Relaxed structures: Pbca PdSe2(001) on Pnma Sr2Sn(001)

4 cells of PdSe2(001) on 3 of Sr2Sn(001), with [110] along [100]; the film is strained by +1.8% and −3.0% in the plane and +1.4% along its normal. The learned potential PET-MAD placed the film on the substrate, for up to three pairs of terminations. DFT then relaxed up to 6 Å on each side of the interface, with the rest of the substrate held and the rest of the film rigid, and the same atoms of each slab alone.

The interface (48 Pd, 96 Se, 30 Sn and 60 Sr atoms), relaxed in r2SCAN+rVV10:
234
Lattice="0 8.3881 0 -16.0513 0 0 0 0 60.48" pbc="T T F"
Sr -12.039 3.938 7.027
Sr -6.688 3.938 7.027
Sr -1.338 3.938 7.027
Sr -14.721 7.216 7.74
Sr -9.37 7.216 7.74
Sr -4.02 7.216 7.74
Sn -14.714 2.15 7.768
Sn -9.364 2.15 7.768
Sn -4.013 2.15 7.768
Sr -12.041 1.193 9.44
Sr -6.691 1.193 9.44
Sr -1.341 1.193 9.44
Sn -12.043 6.256 9.658
Sn -6.693 6.256 9.658
Sn -1.343 6.256 9.658
Sr -14.715 4.05 10.513
Sr -9.364 4.05 10.513
Sr -4.014 4.05 10.513
Sr -14.714 8.209 11.879
Sr -9.363 8.209 11.879
Sr -4.013 8.209 11.879
Sn -12.039 2.107 12.626
Sn -6.688 2.107 12.626
Sn -1.338 2.107 12.626
Sr -12.039 5.503 12.96
Sr -6.688 5.503 12.96
Sr -1.338 5.503 12.96
Sr -14.714 2.885 14.446
Sr -9.363 2.885 14.446
Sr -4.013 2.885 14.446
Sn -14.714 6.281 14.781
Sn -9.363 6.281 14.781
Sn -4.013 6.281 14.781
Sr -12.039 0.179 15.528
Sr -6.688 0.179 15.528
Sr -1.338 0.179 15.528
Sr -12.039 4.373 16.918
Sr -6.688 4.373 16.918
Sr -1.338 4.373 16.918
Sn -14.714 2.087 17.665
Sn -9.363 2.087 17.665
Sn -4.013 2.087 17.665
Sr -14.714 7.079 17.999
Sr -9.363 7.079 17.999
Sr -4.013 7.079 17.999
Sr -12.039 1.309 19.485
Sr -6.688 1.309 19.485
Sr -1.338 1.309 19.485
Sn -12.039 6.301 19.819
Sn -6.688 6.301 19.819
Sn -1.338 6.301 19.819
Sr -14.714 4.015 20.567
Sr -9.363 4.015 20.567
Sr -4.013 4.015 20.567
Sr -14.714 8.209 21.956
Sr -9.363 8.209 21.956
Sr -4.013 8.209 21.956
Sn -12.039 2.107 22.703
Sn -6.688 2.107 22.703
Sn -1.338 2.107 22.703
Sr -12.039 5.503 23.038
Sr -6.688 5.503 23.038
Sr -1.338 5.503 23.038
Sr -14.714 2.885 24.524
Sr -9.363 2.885 24.524
Sr -4.013 2.885 24.524
Sn -14.714 6.281 24.858
Sn -9.363 6.281 24.858
Sn -4.013 6.281 24.858
Sr -12.039 0.179 25.605
Sr -6.688 0.179 25.605
Sr -1.338 0.179 25.605
Sr -11.988 4.163 26.714
Sr -1.413 4.16 26.712
Sr -6.638 4.352 27.07
Sn -4 2.064 27.719
Sn -14.824 2.155 27.799
Sn -9.353 2.197 27.803
Sr -15.121 7.218 28.071
Sr -9.233 7.204 28.114
Sr -3.897 7.146 28.239
Sn -12.201 6.349 28.864
Sr -12.057 1.085 29.554
Sr -6.65 1.398 29.71
Sn -1.232 5.191 29.653
Sn -6.726 6.402 30.067
Sr -1.35 1.796 30.288
Sr -14.143 4.34 30.522
Sr -9.537 4.146 31.038
Se -2.272 7.296 30.966
Se -11.019 6.763 31.174
Sr -4.054 4.724 31.391
Pd -4.681 7.901 31.396
Pd -8.739 7.701 31.645
Se -3.677 1.606 32.37
Se -11.733 1.377 32.487
Se -14.945 2.196 32.627
Se -6.855 2.371 32.647
Se -15.907 5.472 32.623
Pd -12.861 7.603 32.696
Se -6.664 8.284 32.659
Pd -0.798 7.698 32.996
Pd -12.85 3.331 33.284
Pd -0.856 3.376 33.451
Se -8.202 5.322 33.532
Se -9.773 0.696 33.642
Pd -8.857 2.96 33.818
Pd -4.885 3.224 33.773
Se -13.715 5.543 33.828
Se -14.742 0.147 33.911
Se -1.912 1.211 33.954
Se -5.833 5.474 34.03
Se -10.844 4.396 34.147
Se -2.844 4.603 34.198
Se -8.798 6.607 36.337
Se -12.827 2.383 36.366
Se -4.808 2.366 36.369
Se -15.915 3.316 36.387
Se -7.885 3.294 36.426
Se -0.783 6.587 36.372
Se -11.899 7.514 36.382
Se -3.886 7.511 36.379
Pd -14.848 1.229 37.113
Pd -10.838 1.232 37.115
Pd -6.823 1.229 37.113
Pd -2.812 1.232 37.115
Pd -14.85 5.426 37.115
Pd -10.836 5.424 37.113
Pd -6.825 5.426 37.115
Pd -2.81 5.424 37.113
Se -9.751 3.35 37.849
Se -1.725 3.35 37.849
Se -13.764 7.544 37.849
Se -5.738 7.544 37.849
Se -8.852 0.075 37.861
Se -0.827 0.075 37.861
Se -12.865 4.269 37.861
Se -4.84 4.269 37.861
Se -11.762 1.252 40.303
Se -3.736 1.252 40.303
Se -14.873 2.172 40.291
Se -6.848 2.172 40.291
Se -15.775 5.447 40.303
Se -7.749 5.447 40.303
Se -10.861 6.366 40.291
Se -2.835 6.366 40.291
Pd -12.846 3.327 41.038
Pd -8.83 3.328 41.042
Pd -4.82 3.327 41.038
Pd -0.805 3.328 41.042
Pd -12.843 7.522 41.042
Pd -8.833 7.521 41.038
Pd -4.817 7.522 41.042
Pd -0.807 7.521 41.038
Se -14.83 0.289 41.786
Se -6.804 0.289 41.786
Se -9.918 1.207 41.777
Se -1.893 1.207 41.777
Se -10.817 4.483 41.786
Se -2.792 4.483 41.786
Se -13.931 5.402 41.777
Se -5.906 5.402 41.777
Se -12.821 2.387 44.216
Se -4.796 2.387 44.216
Se -15.932 3.306 44.227
Se -7.907 3.306 44.227
Se -8.808 6.581 44.216
Se -0.783 6.581 44.216
Se -11.92 7.5 44.227
Se -3.894 7.5 44.227
Pd -14.848 1.229 44.962
Pd -10.838 1.232 44.964
Pd -6.823 1.229 44.962
Pd -2.812 1.232 44.964
Pd -14.85 5.426 44.964
Pd -10.836 5.424 44.962
Pd -6.825 5.426 44.964
Pd -2.81 5.424 44.962
Se -8.852 0.075 45.71
Se -0.827 0.075 45.71
Se -9.751 3.35 45.699
Se -1.725 3.35 45.699
Se -12.865 4.269 45.71
Se -4.84 4.269 45.71
Se -13.764 7.544 45.699
Se -5.738 7.544 45.699
Se -14.873 2.172 48.141
Se -6.848 2.172 48.141
Se -10.861 6.366 48.141
Se -2.835 6.366 48.141
Se -11.762 1.252 48.152
Se -3.736 1.252 48.152
Se -15.775 5.447 48.152
Se -7.749 5.447 48.152
Pd -12.846 3.327 48.888
Pd -8.83 3.328 48.891
Pd -4.82 3.327 48.888
Pd -0.805 3.328 48.891
Pd -12.843 7.522 48.891
Pd -8.833 7.521 48.888
Pd -4.817 7.522 48.891
Pd -0.807 7.521 48.888
Se -14.836 0.298 49.621
Se -6.81 0.298 49.621
Se -9.909 1.22 49.602
Se -1.883 1.22 49.602
Se -10.823 4.493 49.621
Se -2.798 4.493 49.621
Se -13.922 5.414 49.602
Se -5.896 5.414 49.602
Se -12.792 2.373 51.967
Se -4.766 2.373 51.967
Se -15.897 3.293 51.977
Se -7.871 3.293 51.977
Se -8.779 6.567 51.967
Se -0.753 6.567 51.967
Se -11.884 7.487 51.977
Se -3.858 7.487 51.977
Pd -14.828 1.185 52.646
Pd -10.778 1.217 52.646
Pd -6.802 1.185 52.646
Pd -2.752 1.217 52.646
Pd -14.79 5.411 52.646
Pd -10.815 5.379 52.646
Pd -6.765 5.411 52.646
Pd -2.79 5.379 52.646
Se -9.723 3.326 53.43
Se -1.697 3.326 53.43
Se -13.736 7.52 53.43
Se -5.71 7.52 53.43
Se -8.823 0.043 53.455
Se -0.797 0.043 53.455
Se -12.836 4.237 53.455
Se -4.81 4.237 53.455

The strained slab of Pbca PdSe2(001) alone (48 Pd and 96 Se atoms), relaxed in r2SCAN+rVV10:
144
Lattice="0 8.3881 0 -16.0513 0 0 0 0 34.56" pbc="T T F"
Se -11.721 1.19 6.831
Se -3.696 1.19 6.831
Se -14.818 2.12 6.807
Se -6.792 2.119 6.808
Se -15.734 5.384 6.831
Se -7.708 5.384 6.831
Se -10.805 6.314 6.808
Se -2.78 6.313 6.808
Pd -12.798 3.243 7.618
Pd -4.772 3.243 7.619
Pd -8.751 3.276 7.613
Pd -0.726 3.276 7.612
Pd -8.785 7.437 7.619
Pd -0.759 7.437 7.618
Pd -12.764 7.47 7.612
Pd -4.739 7.47 7.613
Se -14.773 0.234 8.294
Se -6.748 0.234 8.295
Se -9.847 1.155 8.275
Se -1.821 1.155 8.275
Se -10.761 4.428 8.295
Se -2.735 4.428 8.295
Se -13.86 5.35 8.275
Se -5.834 5.349 8.276
Se -12.798 2.361 10.656
Se -4.772 2.361 10.656
Se -15.894 3.286 10.676
Se -7.868 3.286 10.676
Se -8.785 6.555 10.656
Se -0.759 6.555 10.656
Se -11.881 7.48 10.676
Se -3.855 7.48 10.676
Pd -14.825 1.201 11.396
Pd -10.814 1.204 11.397
Pd -6.799 1.201 11.396
Pd -2.788 1.204 11.397
Pd -14.827 5.398 11.397
Pd -10.812 5.396 11.396
Pd -6.801 5.398 11.397
Pd -2.786 5.396 11.396
Se -8.829 0.047 12.143
Se -0.803 0.047 12.143
Se -9.727 3.322 12.132
Se -1.701 3.322 12.132
Se -12.841 4.241 12.143
Se -4.816 4.241 12.143
Se -13.74 7.516 12.132
Se -5.714 7.516 12.132
Se -11.738 1.224 14.585
Se -3.712 1.224 14.585
Se -14.85 2.144 14.574
Se -6.824 2.144 14.574
Se -15.751 5.418 14.585
Se -7.725 5.418 14.585
Se -10.837 6.338 14.574
Se -2.811 6.338 14.574
Pd -12.822 3.299 15.321
Pd -8.806 3.3 15.324
Pd -4.796 3.299 15.321
Pd -0.781 3.3 15.324
Pd -12.819 7.494 15.324
Pd -8.809 7.493 15.321
Pd -4.793 7.494 15.324
Pd -0.783 7.493 15.321
Se -14.806 0.261 16.068
Se -6.78 0.261 16.068
Se -9.895 1.179 16.059
Se -1.869 1.179 16.059
Se -10.793 4.455 16.068
Se -2.768 4.455 16.068
Se -13.907 5.373 16.059
Se -5.882 5.373 16.059
Se -12.797 2.359 18.498
Se -4.772 2.359 18.498
Se -15.909 3.278 18.51
Se -7.883 3.278 18.51
Se -8.785 6.553 18.498
Se -0.759 6.553 18.498
Se -11.896 7.472 18.51
Se -3.87 7.472 18.51
Pd -14.825 1.201 19.245
Pd -10.814 1.204 19.247
Pd -6.799 1.201 19.245
Pd -2.788 1.204 19.247
Pd -14.827 5.398 19.247
Pd -10.812 5.396 19.245
Pd -6.801 5.398 19.247
Pd -2.786 5.396 19.245
Se -8.829 0.047 19.992
Se -0.803 0.047 19.992
Se -9.727 3.322 19.981
Se -1.701 3.322 19.981
Se -12.841 4.241 19.992
Se -4.816 4.241 19.992
Se -13.74 7.516 19.981
Se -5.714 7.516 19.981
Se -11.738 1.224 22.435
Se -3.712 1.224 22.435
Se -14.85 2.144 22.423
Se -6.824 2.144 22.423
Se -15.751 5.418 22.435
Se -7.725 5.418 22.435
Se -10.837 6.338 22.423
Se -2.811 6.338 22.423
Pd -12.822 3.299 23.17
Pd -8.806 3.3 23.174
Pd -4.796 3.299 23.17
Pd -0.781 3.3 23.174
Pd -12.819 7.494 23.174
Pd -8.809 7.493 23.17
Pd -4.793 7.494 23.174
Pd -0.783 7.493 23.17
Se -14.812 0.271 23.903
Se -6.787 0.271 23.903
Se -9.885 1.192 23.885
Se -1.86 1.192 23.885
Se -10.799 4.465 23.903
Se -2.774 4.465 23.903
Se -13.898 5.386 23.885
Se -5.872 5.386 23.885
Se -12.768 2.345 26.249
Se -4.742 2.345 26.249
Se -8.755 6.539 26.249
Se -0.73 6.539 26.249
Se -15.873 3.265 26.26
Se -7.848 3.265 26.26
Se -11.86 7.459 26.26
Se -3.835 7.459 26.26
Pd -14.804 1.157 26.928
Pd -10.754 1.189 26.928
Pd -6.779 1.157 26.928
Pd -2.728 1.189 26.928
Pd -14.767 5.383 26.928
Pd -10.791 5.351 26.928
Pd -6.741 5.383 26.928
Pd -2.766 5.351 26.928
Se -8.799 0.015 27.738
Se -0.773 0.015 27.738
Se -9.699 3.298 27.712
Se -1.673 3.298 27.712
Se -12.812 4.209 27.738
Se -4.786 4.209 27.738
Se -13.712 7.492 27.712
Se -5.686 7.492 27.712
